NbGa (Cmmm)

This crystal was modelled from NbAl (Cmmm; itself a constructed crystal) by replacing Al by Ga.

Structure relaxed by r2SCAN in our DFT code. Relaxed separately: PBEsol (our DFT code).

Computing times, on virtual CPUs of a shared Intel Xeon server
Method | k-points | One run
r2SCAN (our DFT code) | 13×13×9 | 63 s on 1 CPU
PBEsol (our DFT code) | 13×13×9 | 38 s on 1 CPU
MS-B86bl (VASP) | 13×13×9 | not given
r2SCAN+rVV10 (VASP) | 13×13×9 | not given
HSE06 (our DFT code) | 11×11×7 | 69 s on 2 CPUs
HSE12 (our DFT code) | 11×11×7 | 65 s on 2 CPUs
RPA@r2SCAN (VASP) | n/a | not given
PBEsol+DMFT (w2dynamics) | 20×20×12 | not given
One run is the wall time to compute the 2-atom cell from scratch, at fixed geometry with those k-points, plus any analysis of its bands, orbitals and charges, which differs between methods. The RPA's time for a cell covers about twenty starts of its program, on the primitive cell and several k-meshes, which count as one run. DMFT's k-points and times are for primitive cells, which can have fewer atoms, and one run covers its bands and all the iterations of its loop.

The plasma energy is the unscreened one, from the bands' slopes on the Fermi surface, which was sampled on a fine grid of its own, and not on the k-mesh. It is not the plasmon's energy, which is shifted by transitions between bands. Among metals that have been measured, Drude fits to optical data mostly come within 10% of such values for simple and noble metals. They are up to about 40% lower for transition metals and their compounds, and lower still for strongly correlated ones. The mean over directions is a root mean square. The resistivity is only the part that phonons cause in a perfect, ordered crystal, by the Boltzmann equation with harmonic phonons and no thermal expansion. In tests, half of 74 compounds measured 1.1 to 2 times r2SCAN's value, or 1.2 to 2.1 times PBEsol's, in part from their defects. A quarter measured more, carbides often several times as much, and a few about a third less than was computed. The mean over directions is the inverse of the mean conductivity, and is near a polycrystal's value.

Method | Formation energy (eV/atom) | Volume per atom (Å³) | Resistivity from phonons at 300 K (mean over directions), in μΩ cm | Drude plasma energy (mean over directions), in eV
r2SCAN | −0.305 | 16.48 | 16.1 | 5.64
PBEsol | −0.287 | 16.15 | 15.2 | 5.64

It has no band gap in r2SCAN, and the states at the Fermi level are mainly Nb d. It has none in HSE06 or HSE12 either. Dynamical mean-field theory (PBEsol+DMFT in w2dynamics; U = 3 eV and J = 0.48 eV on Nb d) describes the paramagnet at 600 K. Such results depend on U and J. The paramagnet is a Fermi liquid. It has a mass enhancement of 1.1 and no large unscreened d moment.

At 0 K, r2SCAN finds no imaginary vibration in a supercell of 150 atoms. The RPA's numerical error is about 5 meV per atom in a crystal with a clear gap and 15 in one without, or at times three times that, so it doesn't resolve smaller differences. In RPA@r2SCAN (VASP), at the r2SCAN geometry, this crystal's formation energy from the elements is −0.312 eV/atom.

The crystal is orthorhombic (Cmmm). Its primitive cell in extended XYZ format, in Å:
2
Lattice="1.8198 -2.1743 0 1.8198 2.1743 0 0 0 4.1659" pbc="T T T"
Ga 1.82 0 2.083
Nb 0 0 0